Crystal record: Ag2B2SSe3 (C2)

The starting structure is a guess, made by putting other elements into a known structure and scaling its cell.

We optimised the atoms and lattice with plane-wave r2SCAN in our DFT code, keeping the symmetry. We then ran the hybrid HSE06 (our DFT code) on the result. For comparison we relaxed it with PBEsol (our DFT code) and the machine-learned potential PET-OMat-S.

Computing times, on virtual CPUs of a shared AMD EPYC server
Method | k-points | One run
r2SCAN (our DFT code) | 6×6×6 | 93 s on 1 CPU
PBEsol (our DFT code) | 6×6×6 | 49 s on 1 CPU
r2SCAN+D3(BJ)-ATM (our DFT code) | 6×6×6 | 49 s on 1 CPU
TM (VASP) | 6×6×6 | not given
HSE06 (our DFT code) | 3×3×3 | 48 s on 1 CPU
HISS (our DFT code) | 3×3×3 | 56 s on 1 CPU
PET-OMat-S | n/a | under 1 s on 1 CPU
One run is the wall time to compute the 8-atom cell from scratch, at fixed geometry with those k-points, plus any analysis of its bands, orbitals and charges, which differs between methods.

The formation energy's elemental references include the S8 molecule.

Property | Method and value
Band gap (eV) | r2SCAN gives 2.07, HSE06 gives 2.56, PBEsol gives 1.51
Formation energy (eV/atom) | r2SCAN gives −0.184, PBEsol gives −0.121, PET-OMat-S gives −0.107
Volume per atom (Å³) | r2SCAN gives 18.28, PBEsol gives 17.73, PET-OMat-S gives 18.57
Mean static permittivity | r2SCAN gives 10.3, PBEsol gives 11.2
Bulk modulus (GPa) | PBEsol gives 85
Harmonic-mean electron mass (m_e) | r2SCAN gives 0.297, PBEsol gives 0.292

In r2SCAN the gap is direct.

At 0 K, r2SCAN finds no imaginary vibration at the zone centre, though PET-OMat-S finds it unstable against strain.

The crystal is monoclinic (C2). Its primitive cell in extended XYZ format, in Å:
8
Lattice="5.1539 -2.9085 -0.2851 5.1539 2.9085 -0.2851 -2.5545 0 5.0183" pbc="T T T"
B 5.427 -0.12 1.57
B 2.327 -0.12 2.878
S 3.877 -1.052 2.224
Se 5.154 0.827 -0.285
Se 1.822 1.414 1.54
Se 5.932 1.414 2.908
Ag -1.102 0.063 4.353
Ag 8.855 0.063 0.095

Ag has 1 S at 2.58 and 3 Se at 2.61 to 2.70 Å; B has 1 S at 1.92 and 3 Se at 2.09 to 2.10 Å.